Relaxed surfaces of CaNi3O6 (P63/m)

Miller indices refer to the conventional cell with roughly a = 4.9 Å, c = 11.2 Å. A slab's termination, or an adsorbate's site, needn't be the most stable one. Unless it was free, the lattice is the bulk crystal's, which may come from another functional.

A (11-24) slab (12 Ca, 36 Ni and 72 O atoms, net moment 2 μB), relaxed in r2SCAN+U:
120
Lattice="8.5043 0 0 0 14.8894 0 0 0 25.5515" pbc="T T F"
O 1.011 2.709 7.441
O 6.946 2.508 7.828
O 2.372 2.867 7.926
Ni 6.068 0.849 8.146
O 7.117 9.743 8.088
Ca 1.339 4.876 8.177
O 1.409 7.193 8.248
O 7.115 7.277 8.215
Ni 2.858 8.444 8.208
O 1.467 9.683 8.217
O 4.229 9.688 8.236
O 4.298 7.24 8.256
Ni 0.014 8.533 8.279
Ni 5.689 8.538 8.283
Ni 2.708 1.127 8.419
Ca 7.161 11.943 8.356
Ni 8.36 1.877 8.676
O 5.902 13.929 8.679
O 2.711 14.218 8.663
O 8.473 13.835 8.846
O 4.405 1.352 8.979
O 1.277 1.157 9.591
O 7.125 1.142 9.815
Ca 5.671 3.065 9.912
O 2.706 5.517 9.949
O 0.045 5.592 9.889
Ca 2.843 10.529 9.948
Ni 4.298 14.259 9.89
O 5.73 5.501 10.006
Ni 7.109 6.803 10.022
Ni 1.384 14.188 9.974
Ni 1.423 6.874 10.119
Ni 4.263 6.861 10.056
Ni 7.15 14.198 10.078
O 2.795 8.114 10.232
O 5.812 8.091 10.233
O 8.485 8.055 10.257
O 1.569 12.429 10.532
O 7.021 12.378 10.533
O 4.217 12.346 10.636
O 0.053 14.422 11.276
O 5.749 14.354 11.311
O 2.747 14.478 11.267
O 4.295 3.942 11.669
O 6.956 3.847 11.806
Ni 2.828 5.105 11.789
Ni 5.67 12.555 11.804
O 1.489 3.781 11.889
Ni 8.501 5.144 11.867
Ni 5.676 5.205 11.866
O 1.529 6.438 11.919
O 4.211 6.395 11.888
O 7.02 6.485 11.884
Ni 0.027 12.547 11.871
Ni 2.845 12.686 11.87
Ca 1.373 1.32 11.989
Ca 7.087 8.851 11.981
O 2.747 10.863 12.325
O 5.807 10.785 12.427
O 8.468 10.667 12.531
O 4.295 12.936 13.018
O 6.978 12.804 13.141
O 1.507 12.753 13.22
O 2.726 2.269 13.634
Ca 2.892 7.353 13.619
Ca 5.692 14.741 13.599
O 5.736 2.224 13.665
O 0.036 2.314 13.663
Ni 7.077 3.504 13.668
Ni 4.256 3.559 13.674
O 2.764 4.918 13.651
O 5.794 4.861 13.714
Ni 1.424 10.925 13.664
Ni 4.239 11.056 13.673
Ni 1.423 3.601 13.755
Ni 7.104 11.05 13.761
O 8.46 4.765 13.859
O 1.516 9.132 14.236
O 4.203 9.182 14.279
O 7.071 9.249 14.318
O 0.07 11.199 14.942
O 2.702 11.19 14.983
O 5.744 11.251 15.015
O 1.475 0.591 15.319
O 6.963 0.647 15.328
O 4.281 0.668 15.303
Ni 2.836 1.844 15.438
Ni 5.651 1.927 15.53
Ni 8.5 1.862 15.498
O 7.018 3.239 15.526
Ni 5.596 9.43 15.491
O 1.54 3.193 15.596
Ca 7.051 5.692 15.568
Ni 2.843 9.429 15.558
Ni 8.475 9.351 15.618
Ca 1.433 13.067 15.627
O 4.206 3.13 15.656
O 5.6 7.615 15.742
O 2.934 7.567 15.975
O 8.317 7.518 16.271
O 4.25 9.804 16.693
O 1.415 9.533 16.771
Ni 4.373 6.863 16.88
O 6.844 9.723 16.883
Ni 1.471 7.6 17.219
Ca 5.586 11.685 17.198
Ni 4.248 0.199 17.281
Ni 7.078 0.195 17.277
Ni 1.405 0.282 17.343
O 2.851 1.532 17.305
O 5.651 1.457 17.34
O 8.474 1.49 17.295
Ni 6.739 7.844 17.343
O 0.032 13.929 17.317
O 2.798 13.93 17.344
Ca 2.905 3.874 17.397
O 5.652 13.881 17.469
O 5.819 6.173 17.658
O 1.904 5.839 17.828
O 3.326 5.971 18.145

A (11-20) slab (12 Ca, 36 Ni and 72 O atoms, net moment 2.2 μB), relaxed in r2SCAN+U:
120
Lattice="8.5043 0 0 0 11.1921 0 0 0 29.1176" pbc="T T F"
O 2.866 0.838 7.53
O 5.703 0.876 7.62
O 8.434 0.9 7.585
O 8.418 4.649 7.633
O 2.859 4.738 7.554
O 5.699 4.667 7.671
Ca 7.071 2.774 7.943
Ni 4.257 0.036 8.396
Ni 1.419 0.082 8.365
Ni 1.414 5.483 8.394
Ni 4.243 5.527 8.427
Ni 7.073 5.605 8.447
Ni 7.087 11.143 8.404
O 0.02 6.563 9.194
O 2.826 6.57 9.182
O 0.036 10.2 9.165
O 2.829 10.199 9.153
O 5.636 6.541 9.321
O 5.65 10.229 9.281
Ca 1.398 8.386 9.745
O 1.539 1.018 10.084
O 7.072 1.006 10.149
O 1.538 4.566 10.129
O 4.211 1 10.173
O 4.211 4.589 10.222
O 7.039 4.59 10.222
Ca 5.581 8.407 10.802
Ni 2.822 11.114 10.822
Ni 8.484 11.171 10.829
Ni 5.654 0.041 10.883
Ca 2.802 2.786 10.857
Ni 5.637 5.574 10.924
Ni 8.474 5.626 10.856
Ni 2.814 5.663 10.852
O 1.403 6.745 11.498
O 1.396 10.046 11.492
O 4.232 6.636 11.645
O 4.255 10.144 11.554
O 6.915 6.697 11.73
O 6.932 10.125 11.72
O 2.73 0.956 12.369
O 2.744 4.63 12.397
O 8.402 0.938 12.506
O 5.731 0.956 12.504
O 8.384 4.695 12.526
O 5.66 4.718 12.597
Ca 7.043 2.818 13.15
Ni 1.371 0.056 13.307
Ni 1.392 5.543 13.315
Ni 4.216 5.665 13.334
Ca 1.399 8.404 13.347
Ni 4.198 11.147 13.325
Ni 7.052 11.116 13.328
Ni 7.061 5.738 13.351
O 2.791 6.63 14.008
O 0.031 6.63 14.058
O 2.665 10.137 14.063
O 8.494 10.225 14.138
O 5.735 6.664 14.314
O 5.72 10.201 14.29
O 7.021 1.068 14.804
O 7.037 4.605 14.828
O 4.262 4.629 14.98
O 1.461 1.034 15.11
O 4.221 1.034 15.059
O 1.588 4.541 15.055
Ni 0.036 0.069 15.783
Ni 5.696 0.142 15.766
Ca 2.853 2.808 15.771
Ni 5.704 5.52 15.79
Ni 0.054 5.551 15.793
Ni 2.881 5.652 15.81
Ni 2.86 11.139 15.803
Ca 5.713 8.414 15.968
O 7.096 10.314 16.521
O 4.354 6.534 16.612
O 7.026 6.552 16.613
O 4.372 10.291 16.592
O 1.522 6.552 16.749
O 1.508 10.226 16.72
O 5.842 1.101 17.388
O 5.824 4.529 17.398
O 0.02 1.04 17.472
O 2.849 1.149 17.62
O 2.856 4.45 17.626
O 8.501 4.548 17.564
Ni 7.102 5.637 18.234
Ni 7.12 11.17 18.194
Ni 4.283 0.03 18.261
Ni 1.438 0.067 18.265
Ca 7.176 2.811 18.316
Ni 1.43 5.518 18.296
Ni 4.273 5.575 18.289
Ca 1.45 8.382 18.26
O 0.041 6.596 18.944
O 0.041 10.185 18.896
O 5.718 10.186 18.896
O 2.713 6.614 19.034
O 5.684 6.602 18.968
O 2.714 10.162 18.989
Ca 2.854 2.79 19.373
O 7.121 0.945 19.796
O 7.106 4.633 19.836
O 1.426 0.974 19.935
O 4.232 0.967 19.923
O 1.423 4.603 19.965
O 4.216 4.604 19.952
Ni 5.684 0.009 20.671
Ni 5.67 5.547 20.714
Ni 8.499 5.632 20.721
Ni 0.009 11.123 20.69
Ni 2.838 11.08 20.724
Ni 2.833 5.678 20.752
Ca 5.685 8.37 21.174
O 7.058 10.263 21.447
O 4.322 6.496 21.533
O 7.054 6.472 21.498
O 4.339 10.245 21.485
O 1.386 6.434 21.588
O 1.393 10.334 21.563

A (11-22) slab (12 Ca, 36 Ni and 72 O atoms, net moment 2 μB), relaxed in r2SCAN+U:
120
Lattice="8.5043 0 0 0 12.2217 0 0 0 28.7396" pbc="T T F"
O 7.11 2.244 7.682
O 4.173 2.291 7.651
O 1.423 2.381 7.666
Ca 2.731 0.38 7.881
O 2.879 10.407 8.245
O 5.732 10.346 8.38
O 8.477 10.403 8.413
Ni 5.652 2.863 8.625
Ni 0.002 2.911 8.689
Ni 2.826 3.029 8.695
Ni 7.118 9.177 8.756
Ni 1.443 9.326 8.802
Ni 4.275 9.286 8.789
O 2.858 8.104 9.139
O 5.67 7.976 9.205
O 0.066 8.078 9.192
O 4.311 3.761 9.614
O 7.048 3.644 9.73
O 1.379 3.583 9.844
Ca 7.046 11.708 9.78
O 2.744 1.396 9.89
O 5.774 1.45 9.923
O 8.454 1.402 9.984
Ca 5.606 5.624 10.029
O 4.257 9.488 10.81
O 7.052 9.518 10.773
O 1.576 9.552 10.783
Ni 1.404 2.043 10.972
Ni 4.243 2.144 10.97
Ni 7.089 2.169 11.008
Ni 0.017 8.317 11.02
Ni 2.863 8.253 10.998
Ni 5.679 8.304 11.057
O 4.291 7.041 11.261
O 1.468 7.043 11.401
O 6.968 6.97 11.362
O 7.007 0.618 12.03
O 0.027 2.803 12.023
Ca 1.361 4.73 12.005
O 1.531 0.591 12.12
O 2.705 2.763 12.125
Ca 2.853 10.845 12.146
O 4.219 0.561 12.212
O 5.753 2.741 12.213
O 5.781 8.508 12.909
O 8.455 8.476 12.918
O 2.772 8.562 12.865
Ni 5.67 1.141 13.223
Ni 7.085 7.211 13.213
Ni 2.838 1.25 13.273
Ni 8.499 1.183 13.254
Ni 1.426 7.342 13.261
Ni 4.243 7.274 13.265
O 0.048 6.074 13.463
O 2.699 6.02 13.608
O 5.745 5.984 13.692
O 4.296 1.84 14.294
Ca 7.072 9.873 14.314
O 5.788 11.833 14.306
O 2.765 11.87 14.252
O 6.973 1.762 14.431
Ca 5.689 3.723 14.423
O 8.465 11.757 14.442
O 1.491 1.727 14.484
O 7.014 7.612 15.046
O 1.556 7.576 15.13
O 4.207 7.522 15.275
Ni 1.418 0.126 15.464
Ni 4.262 0.192 15.483
Ni 7.091 0.234 15.514
Ni 0.012 6.322 15.473
Ni 2.829 6.254 15.477
Ni 5.675 6.384 15.525
O 4.304 5.12 15.82
O 6.978 5.088 15.83
O 1.483 5.035 15.874
O 0.037 0.813 16.525
O 7.01 10.856 16.526
O 2.726 0.786 16.614
Ca 1.403 2.752 16.592
O 1.55 10.835 16.612
O 5.754 0.757 16.708
Ca 2.893 8.866 16.733
O 4.227 10.794 16.715
O 2.787 6.554 17.337
O 5.792 6.625 17.376
O 8.469 6.554 17.477
Ni 1.392 5.344 17.74
Ni 4.239 5.278 17.719
Ni 7.081 5.291 17.681
Ni 5.671 11.428 17.729
Ni 0.014 11.447 17.767
Ni 2.851 11.556 17.765
O 8.503 4.108 17.928
O 2.68 4.044 17.955
O 5.708 4.076 17.965
Ca 7.154 7.971 18.71
O 6.991 12.142 18.813
O 1.511 12.208 18.844
O 4.306 12.196 18.752
O 2.874 10.018 18.893
Ca 5.716 1.887 18.963
O 5.711 9.953 19.007
O 8.449 9.83 19.119
O 4.19 5.518 19.546
O 7.09 5.62 19.533
O 1.398 5.492 19.6
Ni 2.813 4.27 19.937
Ni 8.485 4.311 19.95
Ni 5.642 4.419 19.982
Ni 1.425 10.569 20.037
Ni 4.254 10.687 20.048
Ni 7.109 10.732 20.111
O 4.283 3.193 20.325
O 7.029 3.251 20.36
O 1.377 3.191 20.496
Ca 1.519 0.994 20.856
O 5.654 11.36 21.048
O 2.828 11.217 21.068
O 0.08 11.303 21.084

A (10-16) slab (16 Ca, 48 Ni and 96 O atoms, net moment 0.4 μB), relaxed in r2SCAN+U with the first 59 atoms held:
160
Lattice="4.91 0 0 0 27.8599 0 0 0 28.5779" pbc="T T F"
O 1.614 12.685 11.844
O 0.911 26.578 11.827
Ni 2.455 1.646 12.011
Ni 0 15.576 12.011
O 3.999 4.574 12.195
O 3.296 18.466 12.179
Ca 0 9.26 12.296
O 3.999 13.8 12.333
O 3.296 27.693 12.316
Ni 0 2.967 12.527
Ni 2.455 16.85 12.635
O 1.752 5.907 12.78
O 0.703 19.912 12.813
O 1.752 15.134 12.918
O 0.703 1.278 12.951
Ni 0 18.195 13.096
Ni 2.455 4.218 13.204
O 4.069 7.353 13.414
O 3.366 21.245 13.398
Ca 2.455 25.786 13.435
O 3.366 2.612 13.536
O 4.069 16.579 13.552
Ni 0 5.54 13.72
Ni 2.455 19.47 13.72
O 1.544 8.468 13.904
O 0.841 22.36 13.887
O 0.841 3.727 14.025
Ca 2.455 13.154 14.004
O 1.544 17.694 14.041
Ni 2.455 6.861 14.235
Ni 0 20.744 14.343
O 4.207 9.801 14.489
O 3.158 23.806 14.521
O 4.207 19.028 14.626
O 3.158 5.172 14.659
Ni 2.455 22.089 14.805
Ni 0 8.112 14.912
Ca 0 1.82 15.143
O 1.614 11.247 15.123
O 0.911 25.139 15.106
O 0.911 6.506 15.244
O 1.614 20.473 15.26
Ni 2.455 9.434 15.428
Ni 0 23.364 15.428
O 3.999 12.362 15.612
O 3.296 26.254 15.595
O 3.296 7.621 15.733
Ca 0 17.048 15.712
O 3.999 21.588 15.749
Ni 0 10.755 15.943
Ni 2.455 24.638 16.051
O 1.752 13.695 16.197
O 0.703 27.7 16.229
O 1.752 22.922 16.334
O 0.703 9.066 16.367
Ni 0 25.983 16.513
Ni 2.455 12.006 16.62
O 3.366 1.173 16.814
O 4.069 15.141 16.831
O 4.618 3.027 7.601
O 3.336 8.229 7.807
O 4.009 21.955 7.812
Ni 2.506 6.516 8.008
Ni 0.007 4.62 8.062
O 0.808 9.424 8.34
O 1.595 23.38 8.342
O 1.734 4.854 8.396
Ni 4.542 20.277 8.471
O 2.797 19.935 8.57
Ni 2.333 21.697 8.629
Ni 4.892 7.787 8.733
O 4.295 17.508 8.696
O 3.266 10.68 8.843
O 3.984 24.559 8.825
Ca 0.026 1.362 8.931
O 4.182 6.043 8.959
Ca 4.252 15.326 9.071
O 0.15 18.628 9.148
Ni 2.433 9.072 9.228
Ni 4.85 22.988 9.162
O 0.684 12.08 9.415
O 1.739 25.953 9.389
O 1.613 7.396 9.545
O 0.765 21.286 9.556
Ni 4.869 10.388 9.716
Ni 2.428 24.266 9.77
O 3.348 13.446 9.971
O 4.061 27.401 10
Ca 2.426 18.263 10.057
O 4.007 8.779 10.209
O 3.301 22.612 10.166
Ni 2.427 11.667 10.296
Ni 4.897 25.585 10.276
O 0.863 14.582 10.445
O 1.554 0.672 10.479
Ca 2.438 5.401 10.574
O 1.523 9.908 10.647
O 0.809 23.779 10.617
Ni 2.442 26.906 10.815
Ni 0.002 12.945 10.894
O 3.168 15.971 10.971
O 4.21 2.008 11.06
O 4.194 11.27 11.234
O 3.133 25.225 11.231
Ni 2.455 14.288 11.392
Ni 4.906 0.313 11.5
O 1.616 3.465 11.706
O 0.911 17.348 11.692
Ca 0.017 21.93 11.762
Ca 2.502 5.688 16.832
O 3.373 10.401 16.945
O 4.075 24.363 16.972
Ni 4.909 13.357 17.076
Ni 2.459 27.26 17.129
O 0.656 2.354 17.336
O 1.606 16.291 17.388
Ca 2.41 20.906 17.383
O 1.542 25.482 17.445
O 0.835 11.53 17.49
Ni 2.478 14.651 17.691
Ni 4.892 0.673 17.786
O 3.278 3.743 17.92
O 4.103 17.535 17.929
O 3.192 12.943 18.083
O 4.21 26.798 18.059
Ni 2.455 2.079 18.16
Ni 4.902 15.903 18.343
O 0.981 5.019 18.399
O 1.477 18.992 18.379
Ca 4.845 9.322 18.597
O 1.607 0.393 18.663
O 0.909 14.291 18.664
Ni 4.897 3.302 18.816
Ni 2.419 17.229 18.822
O 3.288 6.23 19.007
O 3.982 20.143 19.01
Ca 0.054 24.835 19.116
O 3.319 15.412 19.151
O 4.132 1.431 19.326
Ni 2.472 4.617 19.425
Ni 4.875 18.53 19.35
Ca 1.638 12.318 19.515
O 1.842 21.555 19.643
O 1.682 2.927 19.71
O 0.772 16.895 19.72
O 0.439 7.608 19.825
Ni 4.907 5.875 19.911
O 2.842 9.23 19.864
O 1.78 10.19 19.922
Ni 2.423 19.764 19.964
Ni 2.265 7.392 20.216
O 3.238 18.12 20.232
O 4.34 22.943 20.246
O 4.124 4.188 20.255
Ni 0.072 21.191 20.307
Ni 2.584 23.146 20.254
O 1.966 24.721 20.374
Ca 2.399 1.042 20.56
O 1.634 5.545 20.791
O 0.775 19.417 20.77

A (10-16) slab (16 Ca, 48 Ni and 96 O atoms), relaxed in r2SCAN+U with the first 59 atoms held:
160
Lattice="4.91 0 0 0 27.8599 0 0 0 28.5779" pbc="T T F"
O 1.614 12.685 11.844
O 0.911 26.578 11.827
Ni 2.455 1.646 12.011
Ni 0 15.576 12.011
O 3.999 4.574 12.195
O 3.296 18.466 12.179
Ca 0 9.26 12.296
O 3.999 13.8 12.333
O 3.296 27.693 12.316
Ni 0 2.967 12.527
Ni 2.455 16.85 12.635
O 1.752 5.907 12.78
O 0.703 19.912 12.813
O 1.752 15.134 12.918
O 0.703 1.278 12.951
Ni 0 18.195 13.096
Ni 2.455 4.218 13.204
O 4.069 7.353 13.414
O 3.366 21.245 13.398
Ca 2.455 25.786 13.435
O 3.366 2.612 13.536
O 4.069 16.579 13.552
Ni 0 5.54 13.72
Ni 2.455 19.47 13.72
O 1.544 8.468 13.904
O 0.841 22.36 13.887
O 0.841 3.727 14.025
Ca 2.455 13.154 14.004
O 1.544 17.694 14.041
Ni 2.455 6.861 14.235
Ni 0 20.744 14.343
O 4.207 9.801 14.489
O 3.158 23.806 14.521
O 4.207 19.028 14.626
O 3.158 5.172 14.659
Ni 2.455 22.089 14.805
Ni 0 8.112 14.912
Ca 0 1.82 15.143
O 1.614 11.247 15.123
O 0.911 25.139 15.106
O 0.911 6.506 15.244
O 1.614 20.473 15.26
Ni 2.455 9.434 15.428
Ni 0 23.364 15.428
O 3.999 12.362 15.612
O 3.296 26.254 15.595
O 3.296 7.621 15.733
Ca 0 17.048 15.712
O 3.999 21.588 15.749
Ni 0 10.755 15.943
Ni 2.455 24.638 16.051
O 1.752 13.695 16.197
O 0.703 27.7 16.229
O 1.752 22.922 16.334
O 0.703 9.066 16.367
Ni 0 25.983 16.513
Ni 2.455 12.006 16.62
O 3.366 1.173 16.814
O 4.069 15.141 16.831
O 4.612 3.031 7.603
O 3.333 8.232 7.804
O 4.007 21.959 7.811
Ni 2.504 6.517 8.008
Ni 0.005 4.624 8.062
O 0.804 9.428 8.336
O 1.594 23.384 8.342
O 1.731 4.856 8.399
Ni 4.537 20.282 8.473
O 2.792 19.94 8.564
Ni 2.33 21.702 8.626
Ni 4.889 7.79 8.73
O 4.288 17.516 8.702
O 3.26 10.687 8.842
O 3.984 24.564 8.826
Ca 0.024 1.368 8.933
O 4.18 6.048 8.959
Ca 4.246 15.336 9.081
Ni 2.429 9.076 9.223
O 0.137 18.636 9.163
Ni 4.848 22.992 9.162
O 0.689 12.082 9.415
O 1.736 25.954 9.391
O 1.61 7.401 9.542
O 0.763 21.29 9.555
Ni 4.867 10.391 9.712
Ni 2.427 24.269 9.77
O 3.347 13.454 9.971
O 4.061 27.402 10
Ca 2.419 18.276 10.058
O 4.004 8.785 10.204
O 3.299 22.615 10.165
Ni 2.426 11.67 10.297
Ni 4.897 25.588 10.278
O 0.862 14.586 10.445
O 1.554 0.672 10.479
Ca 2.436 5.405 10.579
O 1.518 9.909 10.642
O 0.809 23.782 10.618
Ni 2.442 26.907 10.815
Ni 0.001 12.948 10.893
O 3.162 15.986 10.991
O 4.209 2.007 11.06
O 4.188 11.275 11.227
O 3.135 25.226 11.23
Ni 2.454 14.29 11.395
Ni 4.906 0.314 11.5
O 1.615 3.464 11.705
O 0.914 17.346 11.692
Ca 0.016 21.933 11.766
Ca 2.489 5.693 16.818
O 3.366 10.379 16.93
O 4.075 24.364 16.971
Ni 4.885 13.37 17.102
Ni 2.458 27.259 17.129
O 0.649 2.361 17.338
O 1.497 16.454 17.387
Ca 2.419 20.9 17.392
O 1.541 25.483 17.444
O 0.838 11.519 17.486
Ni 2.455 14.687 17.681
Ni 4.89 0.677 17.785
O 3.265 3.749 17.918
O 4.08 17.617 17.903
O 3.226 12.802 18.124
O 4.21 26.802 18.058
Ni 2.45 2.084 18.159
Ni 4.859 15.969 18.331
O 0.966 5.025 18.392
O 1.498 18.97 18.414
Ca 4.808 9.372 18.55
O 1.607 0.401 18.659
O 0.835 14.357 18.682
Ni 4.887 3.31 18.814
Ni 2.37 17.279 18.803
O 3.265 6.247 18.994
O 3.973 20.184 19.023
O 3.226 15.577 19.135
Ca 0.048 24.834 19.124
O 4.128 1.439 19.326
Ni 2.457 4.628 19.417
Ni 4.849 18.554 19.356
Ca 1.6 12.42 19.471
O 1.824 21.58 19.646
O 1.675 2.936 19.711
O 0.709 16.925 19.732
O 0.417 7.637 19.785
Ni 4.885 5.897 19.889
O 2.799 9.26 19.907
O 1.766 10.189 19.934
Ni 2.414 19.791 19.99
O 4.112 4.21 20.246
Ni 2.231 7.395 20.198
O 3.225 18.136 20.224
Ni 0.063 21.21 20.332
O 4.327 22.962 20.274
Ni 2.571 23.166 20.265
O 1.961 24.748 20.369
Ca 2.394 1.043 20.559
O 1.61 5.568 20.777
O 0.76 19.44 20.791

A (0001) slab (4 Ca, 12 Ni and 24 O atoms, net moment 4 μB), relaxed in r2SCAN+U:
40
Lattice="4.91 0 0 0 8.5043 0 0 0 26.2121" pbc="T T F"
Ca 0.154 5.624 7.928
O 3.28 5.781 9.152
O 0.913 7.096 9.242
O 3.211 0.096 9.31
O 0.839 4.136 9.346
O 0.799 1.402 9.376
O 3.219 2.807 9.385
Ni 2.489 7.126 10.194
Ni 4.886 0.021 10.298
Ni 2.41 1.414 10.341
Ni 4.867 2.794 10.304
Ni 2.478 4.239 10.333
Ni 0.02 5.679 10.536
O 4.001 1.505 11.328
O 1.847 5.733 11.297
O 4.011 7.232 11.292
O 1.689 8.45 11.266
O 1.495 2.705 11.36
O 4.06 4.12 11.36
Ca 4.897 2.843 13.145
Ca 2.442 7.095 13.067
O 4.302 1.48 14.915
O 1.556 2.98 14.92
O 4.144 4.198 14.946
O 1.546 5.757 14.884
O 3.95 6.957 14.852
O 1.605 8.373 14.852
Ni 2.475 1.426 15.676
Ni 2.431 4.273 15.914
Ni 4.865 5.666 15.871
Ni 2.412 7.046 15.908
Ni 0.023 8.491 15.88
Ni 0.034 2.874 16.018
O 3.254 5.654 16.836
O 0.764 7.059 16.827
O 0.756 4.348 16.902
O 3.294 8.388 16.866
O 3.368 2.844 16.97
O 0.825 1.529 17.06
Ca 2.609 1.371 18.284

A (10-14) slab (12 Ca, 36 Ni and 72 O atoms, net moment 3.7 μB), relaxed in r2SCAN+U:
120
Lattice="4.91 0 0 0 20.3607 0 0 0 28.4354" pbc="T T F"
O 4.161 0.868 7.649
O 0.767 10.986 7.682
Ni 0.115 9.231 7.84
O 4.473 7.543 8.115
O 2.943 19.129 8.167
Ni 4.685 19.473 8.159
Ni 2.485 0.521 8.426
O 1.729 2.242 8.369
O 3.223 12.245 8.38
O 1.748 8.855 8.511
Ni 2.4 10.553 8.518
O 0.231 17.825 8.486
Ca 3.509 5.638 8.571
O 0.778 13.393 9.048
Ni 0.074 1.728 9.126
O 4.112 3.403 9.055
Ca 2.415 17.096 9.081
Ni 4.839 11.75 9.209
O 0.905 0.047 9.291
O 4.019 10.04 9.282
O 3.091 14.758 9.829
O 1.791 4.835 9.898
Ni 2.377 13.002 9.884
Ni 2.518 2.889 9.957
O 3.484 1.126 10.059
O 1.525 11.332 10.149
Ca 0.241 8.169 10.226
Ni 4.866 14.203 10.642
O 0.898 15.996 10.635
O 0.913 2.276 10.713
O 3.952 12.403 10.722
Ni 0.086 4.078 10.768
O 4.118 5.972 10.802
O 3.273 17.034 11.286
Ca 0.096 0.208 11.535
Ni 2.504 5.323 11.543
O 1.71 13.635 11.524
Ni 2.431 15.362 11.474
O 3.206 3.605 11.603
O 1.616 6.965 11.563
Ni 4.899 16.622 12.15
O 0.696 18.375 12.185
Ca 2.464 11.552 12.336
O 4.067 14.951 12.328
Ni 0.054 6.406 12.443
O 4.245 8.151 12.365
O 0.966 4.773 12.453
O 1.539 15.983 13.004
Ni 2.455 17.783 12.977
O 3.379 19.592 13.014
O 3.367 5.766 13.185
Ni 2.508 7.605 13.209
O 1.638 9.447 13.16
O 0.855 0.234 13.727
O 4.038 10.473 13.808
O 4.195 17.185 13.807
Ni 0.004 18.915 13.849
Ca 2.517 3.652 13.873
Ni 0.042 8.838 13.927
O 0.748 7.082 14.035
O 3.184 1.528 14.61
O 1.782 11.688 14.611
Ca 0.059 15.093 14.569
Ni 2.472 20.156 14.56
Ni 2.499 9.969 14.744
O 1.624 18.475 14.693
O 3.4 8.329 14.853
Ni 0.018 0.931 15.433
O 0.93 2.735 15.422
O 4.215 13.096 15.378
O 4.011 19.482 15.398
Ni 0.025 11.244 15.452
O 0.9 9.337 15.56
O 3.303 3.749 16.114
O 1.773 0.328 16.226
Ca 4.817 7.057 16.163
Ni 2.494 12.406 16.199
O 1.609 14.098 16.2
Ni 2.475 2.076 16.271
O 3.224 10.661 16.311
O 4.225 15.296 16.86
Ca 2.429 18.552 16.861
Ni 0.019 3.318 16.961
O 0.719 5.05 16.961
Ni 0.01 13.581 17.014
O 4.101 1.653 17.134
O 0.721 11.872 17.281
O 1.604 16.437 17.725
O 1.552 2.669 17.787
Ni 2.465 4.449 17.836
O 3.339 6.254 17.766
Ca 1.716 9.883 17.786
O 3.319 13.066 17.78
Ni 2.451 14.741 17.757
O 0.861 7.382 18.322
O 4.001 17.568 18.356
Ni 4.888 15.907 18.496
O 4.256 3.907 18.624
Ni 0.018 5.656 18.591
O 0.675 14.193 18.656
O 3.246 8.581 19.128
O 1.621 18.731 19.12
Ni 2.437 6.889 19.273
O 3.295 15.392 19.296
Ni 2.445 17.063 19.299
Ca 0.122 1.64 19.391
O 1.593 5.263 19.447
Ca 4.65 12.019 19.475
O 2.644 11.083 19.845
O 0.487 9.833 19.918
O 2.277 0.964 20.014
Ni 4.835 8.089 19.96
Ni 0.033 18.266 20.009
O 4.055 6.394 20.103
O 0.791 16.543 20.056
Ni 2.721 19.682 20.303
O 4.485 19.988 20.273
Ni 2.201 9.466 20.397
O 1.584 7.714 20.773
O 3.264 17.881 20.766
